Relaxed structures from a DFT study of these cases:
- an In vacancy with added 2 H near the interface of amorphous HfO2 on amorphous In3GaZn2O8
- an In vacancy near the interface of amorphous HfO2 on amorphous In3GaZn2O8

They can include metastable forms and reference structures, such as a clean host or a free molecule. Learned potentials proposed many of the starting structures, and made any amorphous part.

A periodic cell (Ga10H2Hf40In29O160Zn20, charge +3, net moment 2 μB), relaxed in r2SCAN:
261
Lattice="11 0 0 0 11 0 0 0 26.6804" pbc="T T T"
O 4.337 5.712 0.324
In 1.717 9.225 0.258
O 5.07 10.982 0.498
Ga 0.825 4.062 0.74
O 3.466 8.233 0.725
O 10.505 5.377 0.916
In 9.608 1.81 0.954
Zn 5.065 1.855 1.051
O 0.393 7.767 1.129
O 6.98 5.264 1.427
Zn 6.891 7.351 1.407
O 7.403 9.625 1.472
O 8.838 7.311 1.571
In 9.589 9.37 1.792
In 1.876 0.935 1.938
O 0.561 2.589 1.908
In 4.86 9.476 1.943
O 0.675 10.203 1.888
O 1.928 5.018 2
In 3.65 6.478 2.109
Zn 7.194 0.393 2.236
In 8.867 5.236 2.32
O 3.555 2.144 2.369
Ga 0.719 6.43 2.403
O 9.2 0.388 2.499
O 6.377 2.228 2.538
Zn 5.907 4.082 2.461
O 9.102 3.168 2.769
O 5.389 7.583 2.77
O 3.125 10.4 2.898
Zn 3.005 3.761 3.269
O 2.103 7.311 3.304
O 4.577 4.988 3.481
O 5.787 10.666 3.544
O 10.505 5.869 3.672
In 1.525 9.236 3.653
Zn 4.264 0.859 3.76
In 10.963 3.375 3.944
O 10.242 9.059 3.89
Zn 7.724 2.342 3.973
O 0.645 1.266 4.25
O 7.89 5.613 4.218
In 9.936 0.09 4.525
In 5.779 6.544 4.641
In 9.261 7.343 4.694
O 1.853 3.819 4.814
O 8.005 0.626 5.021
O 7.297 8.034 5.021
In 6.63 9.906 5.319
O 3.512 1.393 5.416
O 9.773 3.613 5.629
O 7.035 3.032 5.69
O 3.832 6.882 5.667
O 1.864 9.345 5.7
Ga 8.087 4.582 5.779
In 2.618 5.215 6.14
In 1.539 1.279 6.157
O 6.297 5.405 6.313
O 4.717 9.717 6.35
Ga 3.338 8.466 6.428
O 10.69 0.054 6.551
O 10.045 7.917 6.561
Ga 4.254 0.457 6.807
Zn 5.449 3.615 6.878
In 7.584 1.4 7.012
Zn 0.401 9.229 6.982
O 0.944 5.471 7.333
O 7.303 10.338 7.28
O 5.513 1.62 7.449
O 8.805 5.342 7.4
In 10.516 3.933 7.642
O 3.774 4.283 7.575
O 2.734 0.395 7.843
O 0.839 2.275 7.925
Ga 9.345 7.023 7.945
Zn 6.75 6.01 8.043
O 9.037 2.343 8.115
O 2.68 8.162 8.167
In 10.331 0.633 8.545
Zn 1.458 6.715 8.658
O 5.213 7.362 8.795
O 7.765 7.47 8.818
O 6.313 4.277 8.908
O 0.506 9.729 8.96
In 6.895 9.433 9.06
Zn 2.169 1.992 9.313
Zn 5.363 1.263 9.42
O 10.6 7.096 9.394
In 2.72 9.897 9.363
In 4.31 4.523 9.599
O 8.921 10.102 9.672
O 4.852 10.355 9.702
O 7.205 1.387 9.763
In 7.976 3.414 9.814
O 9.984 4.306 9.804
O 3.994 2.486 9.892
O 5.188 6.688 9.96
O 2.566 5.926 10.187
Ga 10.259 8.894 10.168
H 3.139 6.681 10.395
O 10.4 1.183 10.521
O 2.375 0.432 10.739
Ga 9.765 5.939 10.819
O 1.666 3.059 11.114
In 8.429 0.608 11.223
O 6.613 9.145 11.166
O 7.972 5.331 11.265
O 9.149 7.731 11.34
In 7.005 7.144 11.456
In 10.629 3.036 11.604
Ga 5.078 10.102 11.623
O 3.355 8.852 11.651
Zn 0.76 0.339 11.751
O 8.532 2.724 11.821
O 0.099 9.458 11.837
In 3.568 1.964 11.917
H 3.878 8.043 11.868
O 4.067 4.211 11.97
In 2.041 4.869 12.097
O 5.442 0.898 12.234
O 10.906 5.336 12.165
O 5.252 6.891 12.639
In 1.484 8.372 12.928
Zn 8.063 4.219 12.971
O 10.883 1.438 13.096
O 8.252 10.688 13.068
Ga 4.952 5.196 13.247
In 9.236 8.816 13.152
O 2.22 6.491 13.454
O 2.682 1.024 13.569
O 5.167 9.849 13.606
O 6.372 4.195 13.8
O 1.199 3.894 13.913
O 7.707 7.615 13.899
O 10.732 7.624 13.974
Zn 5.853 8.066 14.111
Hf 6.322 0.485 14.226
O 9.31 4.605 14.391
Hf 0.089 5.661 14.388
Zn 3.417 10.415 14.422
Zn 9.748 0.677 14.61
Hf 1.194 2.006 14.658
O 2.322 8.792 14.773
O 4.265 5.309 14.989
O 5.242 1.998 15.09
O 0.446 10.874 15.302
O 8.012 0.614 15.378
Zn 8.268 6.751 15.545
Hf 3.12 6.975 15.46
O 10.43 2.356 15.628
O 4.875 7.991 15.745
Hf 5.802 3.988 15.789
O 1.487 5.861 15.952
O 5.754 10.756 16.077
O 2.447 2.412 16.201
O 9.979 5.983 16.278
O 3.061 10.792 16.32
O 7.509 2.961 16.427
Hf 9.358 3.85 16.354
O 6.857 5.593 16.383
Hf 1.328 9.759 16.681
Hf 4.299 1.281 16.831
O 7.62 8.062 16.973
Hf 5.775 9.047 17.223
Hf 7.794 1.027 17.337
O 4.594 3.477 17.328
O 2.486 7.848 17.335
O 10.784 8.335 17.373
O 0.123 4.113 17.583
O 9.461 10.764 17.641
Hf 0.635 6.47 17.726
Hf 2.03 3.36 17.897
O 5.922 1.33 18.241
O 8.657 4.752 18.164
O 9.22 2.171 18.258
Hf 6.943 6.198 18.327
Hf 9.021 8.875 18.309
O 5.298 7.448 18.453
O 4.463 9.953 18.539
O 7.202 10.107 18.508
O 1.265 10.708 18.464
O 3.349 1.909 18.66
O 2.162 5.203 18.746
O 0.889 2.175 19.116
Hf 10.479 0.587 19.243
O 6.084 4.781 19.261
Hf 5.223 3.007 19.437
O 8.338 7.223 19.433
Hf 3.55 8.195 19.401
Hf 10.126 3.681 19.475
O 10.639 5.856 19.491
O 1.437 7.72 19.731
O 9.991 9.532 19.972
Hf 2.492 0.69 20.084
Hf 5.899 10.737 20.072
O 6.808 2.403 20.478
O 4.5 1.067 20.71
O 9.832 1.955 20.712
O 8.688 4.482 20.669
Hf 1.516 5.794 20.675
O 3.608 6.613 20.661
O 2.689 9.711 20.722
O 5.072 9.077 20.916
O 0.63 0.191 21.003
O 4.287 3.724 21.108
O 0.485 4.003 21.058
Hf 9.256 6.336 21.136
Hf 0.667 9.085 21.207
O 7.333 10.674 21.403
O 2.287 1.94 21.707
O 0.066 6.971 21.864
Hf 7.49 3.46 21.975
Hf 0.309 2.126 22.117
O 8.003 7.609 22.068
Hf 4.392 5.507 22.231
O 6.406 5.189 22.355
O 2.252 5.644 22.545
Hf 3.889 9.131 22.604
Hf 4.138 2.16 22.651
Hf 8.19 9.519 22.676
O 1.942 8.555 22.808
O 10.207 9.395 22.79
O 8.849 5.345 23.043
O 4.168 0.037 23.101
O 6.181 2.352 23.229
O 8.89 2.6 23.266
O 4.8 7.365 23.268
O 4.024 4.053 23.611
O 0.592 0.663 23.724
O 0.433 3.247 23.822
Hf 7.25 6.568 23.795
Hf 1.338 6.865 23.848
O 7.269 8.623 24.268
O 8.605 10.907 24.26
Hf 9.708 4.199 24.545
O 3.208 1.842 24.555
Hf 7.507 1.693 24.673
Hf 10.494 10.239 24.703
O 3.739 9.187 24.848
O 6.122 0.171 24.902
O 10.921 5.894 24.905
O 5.747 5.775 24.984
O 2.791 6.293 25.056
Hf 4.117 0.113 25.249
O 0.574 8.489 25.238
Hf 1.163 1.887 25.273
O 8.034 3.491 25.485
O 8.405 6.223 25.472
Hf 3.853 4.286 25.592
Hf 4.479 7.362 25.59
Hf 7.264 9.876 26.074
O 10.832 0.555 26.204
O 10.584 3.11 26.197
O 9.276 9.132 26.217
O 5.298 3.115 26.32
O 2.164 3.488 26.292
Zn 6.747 4.665 26.297
Hf 10.016 7.097 26.356
O 2.374 0.289 26.493
O 7.906 0.945 26.647
O 6.03 8.267 26.56

A periodic cell (Ga10H2Hf40In29O160Zn20, charge +1), relaxed in r2SCAN:
261
Lattice="11 0 0 0 11 0 0 0 26.6804" pbc="T T T"
O 4.359 5.72 0.327
In 1.727 9.222 0.253
O 5.078 10.998 0.498
Ga 0.838 4.068 0.74
O 3.478 8.238 0.721
O 10.515 5.381 0.924
In 9.624 1.812 0.966
Zn 5.098 1.865 1.063
O 0.409 7.77 1.135
O 7.005 5.269 1.437
Zn 6.907 7.348 1.399
O 7.406 9.64 1.481
O 8.851 7.321 1.569
In 9.593 9.374 1.802
In 1.903 0.934 1.905
O 0.592 2.588 1.915
In 4.883 9.484 1.929
O 0.68 10.211 1.878
O 1.946 5.04 1.976
In 3.661 6.492 2.103
Zn 7.21 0.404 2.265
In 8.892 5.245 2.341
O 3.577 2.146 2.368
Ga 0.734 6.437 2.413
O 9.211 0.39 2.52
Zn 5.938 4.09 2.481
O 6.408 2.24 2.556
O 9.123 3.168 2.76
O 5.404 7.593 2.762
O 3.135 10.402 2.87
Zn 3.023 3.773 3.242
O 2.118 7.329 3.301
O 4.593 5.002 3.468
O 5.783 10.674 3.546
In 1.525 9.254 3.643
O 10.518 5.898 3.682
Zn 4.247 0.85 3.776
O 10.244 9.052 3.891
Zn 7.76 2.362 4.01
In 10.986 3.332 3.959
O 7.906 5.615 4.223
O 0.632 1.238 4.28
In 9.921 0.064 4.566
In 5.786 6.561 4.632
In 9.278 7.341 4.733
O 1.862 3.883 4.755
O 7.998 0.634 5.047
O 7.308 8.052 5.007
In 6.621 9.917 5.322
O 3.476 1.357 5.425
O 9.759 3.572 5.602
O 7.034 3.039 5.717
O 3.826 6.904 5.652
O 1.869 9.419 5.675
Ga 8.083 4.593 5.806
In 2.618 5.224 6.131
In 1.518 1.12 6.191
O 6.316 5.435 6.291
Ga 3.32 8.476 6.431
O 4.71 9.711 6.354
O 10.043 7.902 6.606
O 10.667 10.968 6.581
Ga 4.244 0.45 6.824
Zn 5.471 3.65 6.914
In 7.551 1.4 7.063
Zn 0.467 9.153 7.065
O 0.944 5.438 7.323
O 7.252 10.335 7.287
O 5.478 1.637 7.447
O 8.858 5.304 7.38
In 10.525 3.896 7.623
O 3.788 4.331 7.565
O 2.729 0.347 7.861
O 0.83 2.225 7.914
Zn 6.488 6.192 8.011
Ga 9.318 6.974 7.972
O 9.047 2.334 8.106
O 2.437 8.223 8.067
In 10.29 0.601 8.564
Zn 1.411 6.668 8.681
O 5.177 7.551 8.657
O 6.3 4.348 8.866
O 7.772 7.421 8.874
In 6.729 9.342 8.996
O 0.455 9.754 9.035
Zn 2.134 2.004 9.332
Zn 5.318 1.3 9.432
O 10.579 7.1 9.416
In 2.681 9.873 9.41
In 4.317 4.586 9.6
O 8.834 10.11 9.648
O 7.165 1.486 9.706
O 4.798 10.404 9.703
In 7.967 3.492 9.787
O 9.994 4.316 9.797
O 3.956 2.537 9.881
O 5.043 6.795 9.946
O 2.543 5.953 10.179
Ga 10.169 8.907 10.184
H 3.239 6.639 10.28
O 10.353 1.179 10.534
O 2.33 0.464 10.743
Ga 9.751 5.953 10.833
O 1.635 3.08 11.119
O 6.561 9.136 11.132
In 8.341 0.635 11.169
O 7.964 5.319 11.241
In 6.895 7.092 11.17
O 9.082 7.731 11.341
In 10.601 3.035 11.602
O 3.269 8.9 11.584
Ga 5.066 10.12 11.615
H 3.776 8.064 11.659
Zn 0.714 0.344 11.759
O 8.51 2.742 11.799
In 3.547 1.982 11.916
O 0.029 9.475 11.866
O 4.047 4.23 11.961
In 2.028 4.899 12.085
O 5.421 0.907 12.214
O 10.892 5.348 12.17
O 5.34 6.854 12.614
In 1.441 8.385 12.941
Zn 8.066 4.236 12.965
O 8.124 10.706 12.994
O 10.866 1.45 13.122
In 9.173 8.838 13.132
Ga 4.972 5.188 13.232
O 2.237 6.518 13.446
O 2.66 1.052 13.575
O 5.122 9.849 13.591
O 6.353 4.112 13.744
O 1.205 3.918 13.906
O 10.708 7.626 13.953
O 7.726 7.756 14.069
Zn 5.858 8.063 14.051
Hf 6.346 0.425 14.222
O 9.273 4.664 14.396
Hf 0.08 5.671 14.399
Zn 3.388 10.446 14.428
Zn 9.774 0.729 14.665
Hf 1.185 2.051 14.679
O 2.311 8.802 14.779
O 4.302 5.305 14.981
O 5.234 1.941 15.068
O 0.476 10.918 15.346
O 8.059 0.447 15.377
Hf 3.139 6.969 15.445
O 10.419 2.424 15.637
Zn 8.326 6.756 15.556
Hf 5.841 3.926 15.74
O 4.897 7.978 15.714
O 1.522 5.844 15.95
O 5.79 10.729 16.104
O 2.46 2.423 16.213
O 7.516 2.836 16.337
O 6.97 5.48 16.346
O 10.04 6.003 16.258
O 3.076 10.787 16.343
Hf 9.283 3.913 16.404
Hf 1.339 9.757 16.694
Hf 4.344 1.255 16.84
O 7.651 7.959 17.05
Hf 5.821 8.954 17.227
Hf 7.816 0.963 17.317
O 4.688 3.421 17.311
O 2.509 7.836 17.334
O 10.809 8.316 17.394
O 0.118 4.11 17.599
O 9.498 10.707 17.648
Hf 0.644 6.445 17.717
Hf 1.999 3.337 17.913
O 8.63 4.668 18.194
O 5.954 1.294 18.274
O 9.231 2.09 18.265
Hf 7.09 6.038 18.333
Hf 9.04 8.834 18.339
O 5.311 7.398 18.435
O 4.503 9.915 18.536
O 7.235 10.066 18.507
O 1.284 10.688 18.488
O 3.364 1.912 18.667
O 2.183 5.178 18.753
O 0.888 2.147 19.13
Hf 10.478 0.574 19.249
O 5.986 4.83 19.325
Hf 5.243 3.019 19.428
Hf 10.04 3.689 19.44
Hf 3.601 8.158 19.375
O 10.673 5.87 19.519
O 8.352 7.204 19.487
O 1.472 7.716 19.746
O 10.008 9.506 20.003
Hf 5.912 10.722 20.045
Hf 2.503 0.684 20.082
O 6.824 2.428 20.488
O 4.517 1.048 20.715
O 9.816 1.952 20.718
O 8.693 4.514 20.72
Hf 1.525 5.779 20.667
O 3.622 6.6 20.672
O 2.718 9.71 20.73
O 5.1 9.06 20.919
O 0.641 0.192 21.013
O 4.294 3.699 21.129
O 0.473 3.999 21.051
Hf 9.29 6.352 21.15
Hf 0.703 9.081 21.202
O 7.348 10.67 21.388
O 2.299 1.936 21.709
O 0.099 6.98 21.895
Hf 7.492 3.468 21.986
Hf 0.315 2.147 22.086
O 8.025 7.618 22.094
Hf 4.407 5.494 22.215
O 6.42 5.192 22.384
Hf 4.15 2.153 22.643
O 2.266 5.631 22.55
Hf 3.911 9.129 22.588
Hf 8.206 9.53 22.674
O 1.965 8.559 22.823
O 10.221 9.402 22.802
O 4.192 0.032 23.105
O 8.868 5.368 23.082
O 6.191 2.352 23.246
O 8.896 2.61 23.28
O 4.81 7.361 23.277
O 4.042 4.052 23.62
O 0.602 0.668 23.725
O 0.438 3.249 23.819
Hf 7.266 6.58 23.803
Hf 1.351 6.862 23.835
O 7.277 8.641 24.276
O 8.617 10.919 24.265
Hf 9.724 4.204 24.549
O 3.216 1.838 24.553
Hf 7.521 1.705 24.682
Hf 10.508 10.247 24.698
O 6.138 0.18 24.91
O 10.938 5.898 24.918
O 3.754 9.191 24.854
O 5.766 5.782 24.997
O 2.805 6.295 25.062
Hf 4.132 0.115 25.244
O 0.581 8.494 25.241
Hf 1.172 1.895 25.261
O 8.053 3.501 25.501
O 8.409 6.25 25.497
Hf 3.87 4.295 25.593
Hf 4.492 7.366 25.581
Hf 7.279 9.886 26.078
O 10.844 0.57 26.206
O 10.603 3.118 26.206
O 9.289 9.146 26.228
O 5.316 3.121 26.325
O 2.182 3.489 26.293
Zn 6.763 4.676 26.307
Hf 10.031 7.105 26.362
O 2.385 0.284 26.486
O 6.037 8.28 26.568
O 7.922 0.953 26.656
